Relaxed structures from a DFT study of SiCl3CH3 adsorbed on Si-terminated C49-TiSi2(021) (axes a < c < b)

They can include metastable forms and reference structures, such as a clean host or a free molecule. Learned potentials proposed many of the starting structures, and made any amorphous part.

A slab (CCl3H3Si61Ti30), relaxed in rev-vdW-DF2 with the first 50 atoms held:
98
Lattice="11.7086 0 0 -1.6479 11.592 0 0 0 27.5" pbc="T T F"
Si 1.822 2.099 6
Si 10.859 4.418 6
Si 8.188 6.736 6
Si 5.517 9.055 6
Si 2.845 11.373 6
Si 8.806 2.053 6.371
Si 6.135 4.371 6.371
Si 3.464 6.689 6.371
Si 0.793 9.008 6.371
Si 9.83 11.326 6.371
Ti 7.108 0.096 7.026
Ti 4.437 2.414 7.026
Ti 1.766 4.732 7.026
Ti -0.906 7.051 7.026
Ti 8.132 9.369 7.026
Ti 11.299 2.226 7.299
Ti 8.627 4.544 7.299
Ti 5.956 6.863 7.299
Ti 3.285 9.181 7.299
Ti 0.614 11.499 7.299
Si 9.6 0.269 7.954
Si 6.929 2.587 7.954
Si 4.258 4.906 7.954
Si 1.586 7.224 7.954
Si -1.085 9.543 7.954
Si 4.876 0.222 8.325
Si 2.205 2.541 8.325
Si -0.466 4.859 8.325
Si 8.571 7.177 8.325
Si 5.9 9.496 8.325
Si 0.732 0.844 9.162
Si 9.77 3.162 9.162
Si 7.098 5.481 9.162
Si 4.427 7.799 9.162
Si 1.756 10.117 9.162
Si 7.717 0.797 9.533
Si 5.045 3.115 9.533
Si 2.374 5.434 9.533
Si -0.297 7.752 9.533
Si 8.74 10.07 9.533
Ti 3.347 1.158 10.188
Ti 0.676 3.477 10.188
Ti 9.713 5.795 10.188
Ti 7.042 8.114 10.188
Ti 4.371 10.432 10.188
Ti 10.209 0.97 10.46
Ti 7.538 3.289 10.46
Ti 4.866 5.607 10.46
Ti 2.195 7.926 10.46
Ti -0.476 10.244 10.46
Si 5.845 1.337 11.136
Si 3.174 3.655 11.134
Si 0.5 5.974 11.133
Si 9.538 8.293 11.135
Si 6.867 10.611 11.136
Si 1.149 1.323 11.516
Si 10.186 3.642 11.515
Si 7.514 5.961 11.516
Si 4.844 8.279 11.516
Si 2.172 10.598 11.517
Si 8.714 1.948 12.325
Si 6.044 4.266 12.327
Si 3.374 6.585 12.327
Si 0.701 8.903 12.327
Si 9.739 11.221 12.326
Si 3.924 1.825 12.814
Si 1.26 4.141 12.804
Si 10.289 6.463 12.812
Si 7.62 8.78 12.813
Si 4.948 11.098 12.814
Ti 11.251 2.173 13.337
Ti 8.579 4.487 13.335
Ti 5.908 6.808 13.339
Ti 3.237 9.126 13.338
Ti 0.564 11.445 13.34
Ti 6.46 2.049 13.617
Ti 3.79 4.367 13.613
Ti 1.117 6.684 13.609
Ti 10.156 9.002 13.615
Ti 7.485 11.323 13.615
Si -0.545 4.758 14.345
Si 4.792 0.127 14.367
Si 2.123 2.448 14.368
Si 8.486 7.085 14.367
Si 5.818 9.401 14.367
Si 8.885 2.145 14.643
Si 6.216 4.464 14.644
Si 3.543 6.782 14.644
Si 0.873 9.097 14.643
Si 9.91 11.417 14.642
H 1.214 4.983 16.959
Cl 11.207 2.16 17.685
Cl 9.61 5.077 17.772
C 1.112 4.92 18.053
Si -0.461 4.057 18.491
H 1.969 4.365 18.461
H 1.11 5.938 18.47
Cl 11.042 3.883 20.525

A slab (CCl3H3Si61Ti30), relaxed in rev-vdW-DF2 with the first 50 atoms held:
98
Lattice="11.7086 0 0 -1.6479 11.592 0 0 0 27.5" pbc="T T F"
Si 1.822 2.099 6
Si 10.859 4.418 6
Si 8.188 6.736 6
Si 5.517 9.055 6
Si 2.845 11.373 6
Si 8.806 2.053 6.371
Si 6.135 4.371 6.371
Si 3.464 6.689 6.371
Si 0.793 9.008 6.371
Si 9.83 11.326 6.371
Ti 7.108 0.096 7.026
Ti 4.437 2.414 7.026
Ti 1.766 4.732 7.026
Ti -0.906 7.051 7.026
Ti 8.132 9.369 7.026
Ti 11.299 2.226 7.299
Ti 8.627 4.544 7.299
Ti 5.956 6.863 7.299
Ti 3.285 9.181 7.299
Ti 0.614 11.499 7.299
Si 9.6 0.269 7.954
Si 6.929 2.587 7.954
Si 4.258 4.906 7.954
Si 1.586 7.224 7.954
Si -1.085 9.543 7.954
Si 4.876 0.222 8.325
Si 2.205 2.541 8.325
Si -0.466 4.859 8.325
Si 8.571 7.177 8.325
Si 5.9 9.496 8.325
Si 0.732 0.844 9.162
Si 9.77 3.162 9.162
Si 7.098 5.481 9.162
Si 4.427 7.799 9.162
Si 1.756 10.117 9.162
Si 7.717 0.797 9.533
Si 5.045 3.115 9.533
Si 2.374 5.434 9.533
Si -0.297 7.752 9.533
Si 8.74 10.07 9.533
Ti 3.347 1.158 10.188
Ti 0.676 3.477 10.188
Ti 9.713 5.795 10.188
Ti 7.042 8.114 10.188
Ti 4.371 10.432 10.188
Ti 10.209 0.97 10.46
Ti 7.538 3.289 10.46
Ti 4.866 5.607 10.46
Ti 2.195 7.926 10.46
Ti -0.476 10.244 10.46
Si 5.845 1.337 11.136
Si 3.174 3.655 11.134
Si 0.501 5.974 11.133
Si 9.538 8.293 11.134
Si 6.867 10.611 11.136
Si 1.149 1.323 11.516
Si 10.185 3.641 11.515
Si 7.514 5.961 11.516
Si 4.844 8.279 11.517
Si 2.172 10.598 11.517
Si 8.715 1.947 12.324
Si 6.044 4.266 12.327
Si 3.374 6.584 12.327
Si 0.702 8.903 12.327
Si 9.739 11.221 12.327
Si 3.926 1.825 12.812
Si 1.258 4.141 12.808
Si 10.289 6.464 12.81
Si 7.62 8.78 12.812
Si 4.948 11.098 12.814
Ti 11.249 2.172 13.336
Ti 8.58 4.487 13.336
Ti 5.909 6.807 13.34
Ti 3.237 9.126 13.338
Ti 0.565 11.445 13.34
Ti 6.461 2.048 13.616
Ti 3.789 4.366 13.614
Ti 1.118 6.684 13.608
Ti 10.155 9.002 13.614
Ti 7.485 11.322 13.615
Si -0.548 4.762 14.346
Si 4.793 0.127 14.367
Si 2.126 2.445 14.367
Si 8.487 7.086 14.367
Si 5.818 9.4 14.367
Si 8.885 2.143 14.642
Si 6.215 4.462 14.644
Si 3.542 6.781 14.644
Si 0.873 9.098 14.644
Si 9.909 11.417 14.643
H 0.465 5.675 17.15
Cl -0.315 2.421 17.67
Cl 8.968 4.7 17.68
C 0.324 5.526 18.231
Si 10.782 4.197 18.516
H 1.285 5.24 18.682
H -0.02 6.468 18.681
Cl 10.487 3.873 20.52

A slab (CCl3H3Si61Ti30), relaxed in rev-vdW-DF2 with the first 50 atoms held:
98
Lattice="11.7086 0 0 -1.6479 11.592 0 0 0 27.5" pbc="T T F"
Si 1.822 2.099 6
Si 10.859 4.418 6
Si 8.188 6.736 6
Si 5.517 9.055 6
Si 2.845 11.373 6
Si 8.806 2.053 6.371
Si 6.135 4.371 6.371
Si 3.464 6.689 6.371
Si 0.793 9.008 6.371
Si 9.83 11.326 6.371
Ti 7.108 0.096 7.026
Ti 4.437 2.414 7.026
Ti 1.766 4.732 7.026
Ti -0.906 7.051 7.026
Ti 8.132 9.369 7.026
Ti 11.299 2.226 7.299
Ti 8.627 4.544 7.299
Ti 5.956 6.863 7.299
Ti 3.285 9.181 7.299
Ti 0.614 11.499 7.299
Si 9.6 0.269 7.954
Si 6.929 2.587 7.954
Si 4.258 4.906 7.954
Si 1.586 7.224 7.954
Si -1.085 9.543 7.954
Si 4.876 0.222 8.325
Si 2.205 2.541 8.325
Si -0.466 4.859 8.325
Si 8.571 7.177 8.325
Si 5.9 9.496 8.325
Si 0.732 0.844 9.162
Si 9.77 3.162 9.162
Si 7.098 5.481 9.162
Si 4.427 7.799 9.162
Si 1.756 10.117 9.162
Si 7.717 0.797 9.533
Si 5.045 3.115 9.533
Si 2.374 5.434 9.533
Si -0.297 7.752 9.533
Si 8.74 10.07 9.533
Ti 3.347 1.158 10.188
Ti 0.676 3.477 10.188
Ti 9.713 5.795 10.188
Ti 7.042 8.114 10.188
Ti 4.371 10.432 10.188
Ti 10.209 0.97 10.46
Ti 7.538 3.289 10.46
Ti 4.866 5.607 10.46
Ti 2.195 7.926 10.46
Ti -0.476 10.244 10.46
Si 5.843 1.338 11.135
Si 3.173 3.656 11.136
Si 0.502 5.973 11.136
Si 9.54 8.291 11.134
Si 6.866 10.611 11.133
Si 1.149 1.324 11.517
Si 10.186 3.642 11.517
Si 7.515 5.96 11.516
Si 4.843 8.279 11.515
Si 2.172 10.597 11.516
Si 8.715 1.948 12.327
Si 6.044 4.266 12.326
Si 3.372 6.585 12.325
Si 0.702 8.903 12.327
Si 9.74 11.222 12.327
Si 3.925 1.825 12.813
Si 1.254 4.143 12.815
Si 10.291 6.462 12.813
Si 7.626 8.778 12.804
Si 4.946 11.1 12.813
Ti 11.251 2.171 13.338
Ti 8.579 4.489 13.34
Ti 5.909 6.81 13.337
Ti 3.237 9.124 13.336
Ti 0.566 11.445 13.339
Ti 6.461 2.047 13.616
Ti 3.79 4.369 13.616
Ti 1.118 6.686 13.616
Ti 10.157 9.003 13.612
Ti 7.484 11.32 13.609
Si 5.822 9.395 14.346
Si 4.791 0.129 14.367
Si 2.123 2.446 14.368
Si -0.55 4.764 14.367
Si 8.49 7.083 14.367
Si 8.886 2.142 14.643
Si 6.215 4.463 14.643
Si 3.542 6.782 14.642
Si 0.874 9.101 14.644
Si 9.909 11.418 14.644
H 7.769 9.465 16.896
Cl 5.752 6.865 17.688
Cl 4.52 9.956 17.813
C 7.694 9.414 17.993
H 8.492 8.761 18.376
H 7.825 10.425 18.407
Si 6.043 8.746 18.483
Cl 5.885 8.597 20.523

A slab (CCl3H3Si61Ti30), relaxed in rev-vdW-DF2 with the first 50 atoms held:
98
Lattice="11.7086 0 0 -1.6479 11.592 0 0 0 27.5" pbc="T T F"
Si 1.822 2.099 6
Si 10.859 4.418 6
Si 8.188 6.736 6
Si 5.517 9.055 6
Si 2.845 11.373 6
Si 8.806 2.053 6.371
Si 6.135 4.371 6.371
Si 3.464 6.689 6.371
Si 0.793 9.008 6.371
Si 9.83 11.326 6.371
Ti 7.108 0.096 7.026
Ti 4.437 2.414 7.026
Ti 1.766 4.732 7.026
Ti -0.906 7.051 7.026
Ti 8.132 9.369 7.026
Ti 11.299 2.226 7.299
Ti 8.627 4.544 7.299
Ti 5.956 6.863 7.299
Ti 3.285 9.181 7.299
Ti 0.614 11.499 7.299
Si 9.6 0.269 7.954
Si 6.929 2.587 7.954
Si 4.258 4.906 7.954
Si 1.586 7.224 7.954
Si -1.085 9.543 7.954
Si 4.876 0.222 8.325
Si 2.205 2.541 8.325
Si -0.466 4.859 8.325
Si 8.571 7.177 8.325
Si 5.9 9.496 8.325
Si 0.732 0.844 9.162
Si 9.77 3.162 9.162
Si 7.098 5.481 9.162
Si 4.427 7.799 9.162
Si 1.756 10.117 9.162
Si 7.717 0.797 9.533
Si 5.045 3.115 9.533
Si 2.374 5.434 9.533
Si -0.297 7.752 9.533
Si 8.74 10.07 9.533
Ti 3.347 1.158 10.188
Ti 0.676 3.477 10.188
Ti 9.713 5.795 10.188
Ti 7.042 8.114 10.188
Ti 4.371 10.432 10.188
Ti 10.209 0.97 10.46
Ti 7.538 3.289 10.46
Ti 4.866 5.607 10.46
Ti 2.195 7.926 10.46
Ti -0.476 10.244 10.46
Si 5.843 1.338 11.135
Si 3.172 3.656 11.136
Si 0.502 5.973 11.136
Si 9.54 8.291 11.134
Si 6.866 10.611 11.134
Si 1.149 1.324 11.516
Si 10.186 3.642 11.517
Si 7.515 5.96 11.516
Si 4.843 8.279 11.515
Si 2.172 10.597 11.516
Si 8.715 1.948 12.326
Si 6.044 4.266 12.326
Si 3.372 6.584 12.325
Si 0.702 8.903 12.327
Si 9.74 11.221 12.327
Si 3.925 1.825 12.813
Si 1.254 4.143 12.814
Si 10.291 6.462 12.814
Si 7.626 8.778 12.803
Si 4.946 11.1 12.814
Ti 11.251 2.17 13.338
Ti 8.579 4.489 13.339
Ti 5.909 6.81 13.336
Ti 3.237 9.124 13.335
Ti 0.566 11.444 13.339
Ti 6.461 2.047 13.616
Ti 3.79 4.368 13.615
Ti 1.118 6.686 13.617
Ti 10.157 9.003 13.613
Ti 7.484 11.32 13.609
Si 5.822 9.394 14.346
Si 4.791 0.13 14.367
Si 2.123 2.446 14.367
Si -0.55 4.764 14.367
Si 8.489 7.084 14.367
Si 8.887 2.142 14.643
Si 6.215 4.462 14.642
Si 3.542 6.782 14.642
Si 0.874 9.101 14.644
Si 9.909 11.418 14.644
H 7.677 9.459 16.929
Cl 5.747 6.784 17.693
Cl 4.398 9.824 17.798
C 7.589 9.401 18.025
H 8.404 8.774 18.415
H 7.682 10.414 18.444
Si 5.957 8.674 18.492
Cl 5.773 8.519 20.529

A slab (CCl3H3Si61Ti30), relaxed in rev-vdW-DF2 with the first 50 atoms held:
98
Lattice="11.7086 0 0 -1.6479 11.592 0 0 0 27.5" pbc="T T F"
Si 1.822 2.099 6
Si 10.859 4.418 6
Si 8.188 6.736 6
Si 5.517 9.055 6
Si 2.845 11.373 6
Si 8.806 2.053 6.371
Si 6.135 4.371 6.371
Si 3.464 6.689 6.371
Si 0.793 9.008 6.371
Si 9.83 11.326 6.371
Ti 7.108 0.096 7.026
Ti 4.437 2.414 7.026
Ti 1.766 4.732 7.026
Ti -0.906 7.051 7.026
Ti 8.132 9.369 7.026
Ti 11.299 2.226 7.299
Ti 8.627 4.544 7.299
Ti 5.956 6.863 7.299
Ti 3.285 9.181 7.299
Ti 0.614 11.499 7.299
Si 9.6 0.269 7.954
Si 6.929 2.587 7.954
Si 4.258 4.906 7.954
Si 1.586 7.224 7.954
Si -1.085 9.543 7.954
Si 4.876 0.222 8.325
Si 2.205 2.541 8.325
Si -0.466 4.859 8.325
Si 8.571 7.177 8.325
Si 5.9 9.496 8.325
Si 0.732 0.844 9.162
Si 9.77 3.162 9.162
Si 7.098 5.481 9.162
Si 4.427 7.799 9.162
Si 1.756 10.117 9.162
Si 7.717 0.797 9.533
Si 5.045 3.115 9.533
Si 2.374 5.434 9.533
Si -0.297 7.752 9.533
Si 8.74 10.07 9.533
Ti 3.347 1.158 10.188
Ti 0.676 3.477 10.188
Ti 9.713 5.795 10.188
Ti 7.042 8.114 10.188
Ti 4.371 10.432 10.188
Ti 10.209 0.97 10.46
Ti 7.538 3.289 10.46
Ti 4.866 5.607 10.46
Ti 2.195 7.926 10.46
Ti -0.476 10.244 10.46
Si 5.846 1.336 11.134
Si 3.172 3.655 11.133
Si 0.501 5.975 11.135
Si 9.538 8.293 11.136
Si 6.868 10.61 11.136
Si 1.149 1.323 11.515
Si 10.185 3.642 11.516
Si 7.515 5.961 11.516
Si 4.843 8.279 11.517
Si 2.173 10.597 11.516
Si 8.716 1.948 12.327
Si 6.045 4.266 12.327
Si 3.373 6.585 12.327
Si 0.702 8.903 12.326
Si 9.738 11.221 12.325
Si 3.931 1.823 12.804
Si 1.251 4.145 12.812
Si 10.291 6.462 12.812
Si 7.62 8.78 12.814
Si 4.948 11.099 12.814
Ti 11.251 2.169 13.335
Ti 8.58 4.489 13.339
Ti 5.908 6.808 13.338
Ti 3.236 9.126 13.34
Ti 0.566 11.446 13.337
Ti 6.462 2.048 13.613
Ti 3.789 4.365 13.609
Ti 1.118 6.684 13.615
Ti 10.156 9.005 13.616
Ti 7.484 11.323 13.616
Si 2.126 2.44 14.345
Si 4.795 0.13 14.369
Si -0.552 4.768 14.366
Si 8.489 7.083 14.367
Si 5.816 9.401 14.367
Si 8.888 2.145 14.645
Si 6.214 4.463 14.644
Si 3.544 6.779 14.643
Si 0.873 9.099 14.643
Si 9.909 11.419 14.643
H 3.883 2.724 16.962
Cl 0.481 11.517 17.687
Cl 0.569 2.865 17.76
C 3.776 2.665 18.056
Si 2.189 1.825 18.488
H 4.624 2.099 18.468
H 3.787 3.683 18.471
Cl 1.973 1.658 20.522
